Bi2ScS4I (C2/m)

Bi2ScS4I was built from Bi2InS4I (C2/m; itself a constructed crystal) by replacing In by Sc.

Method
We optimised the atoms and lattice with plane-wave PBEsol in GPAW, keeping the symmetry. We then ran the hybrid HSE06 (VASP) on the result. For comparison we relaxed it with the machine-learned potential PET-MAD-S 1.6 and r2SCAN (VASP).

Computing times, on virtual CPUs of a shared Intel Xeon server
Method | k-points | One run
PBEsol (GPAW) | 7×7×3 | 3.4 min on 6 CPUs
r2SCAN (VASP) | 7×7×3 | not given
HLE17 (VASP) | 7×7×3 | not given
HSE06 (VASP) | 4×4×2 | not given
PET-MAD-S 1.6 | n/a | under 1 s on 1 CPU
One run is the wall time to compute the 8-atom cell from scratch, at fixed geometry with those k-points, plus any analysis of its bands, orbitals and charges, which differs between methods.

Spin-orbit coupling is left out of the properties listed below, though the crystal holds Bi and I. The formation energy's elemental references include the I2 molecule and the S8 molecule.

Structure
The crystal is monoclinic (C2/m). Its primitive cell in extended XYZ format, in Å:
8
Lattice="-1.9223 -6.2344 0.0851 1.9223 -6.2344 0.0851 0 4.1484 8.3768" pbc="T T T"
S 0 -0.769 2.451
S 0 -7.552 6.096
S 0 -4.554 0.583
S 0 -3.767 7.964
Sc 0 0 0
I 0 -4.16 4.274
Bi 0 0.467 6.421
Bi 0 -8.788 2.126

Sc has 6 S at 2.57 to 2.60 Å; Bi has 2 I at 3.36 and 3 S at 2.66 to 2.68 Å.

Properties
Property | Method and value
Band gap (eV) | PBEsol gives 1.54, HSE06 gives 2.48, r2SCAN gives 1.78
Formation energy (eV/atom) | PBEsol gives −0.932, PET-MAD-S 1.6 gives −1.041, r2SCAN gives −1.014
Volume per atom (Å³) | PBEsol gives 25.27, PET-MAD-S 1.6 gives 26.64, r2SCAN gives 26.86
Bulk modulus (GPa) | PET-MAD-S 1.6 gives 33
Harmonic-mean electron mass (m_e) | r2SCAN gives 0.449

In PBEsol the gap is direct; the valence edge is mainly I p; the conduction edge is mainly Sc d.

Stability
At 0 K, PET-MAD-S 1.6 finds no imaginary vibration in a supercell of 32 atoms.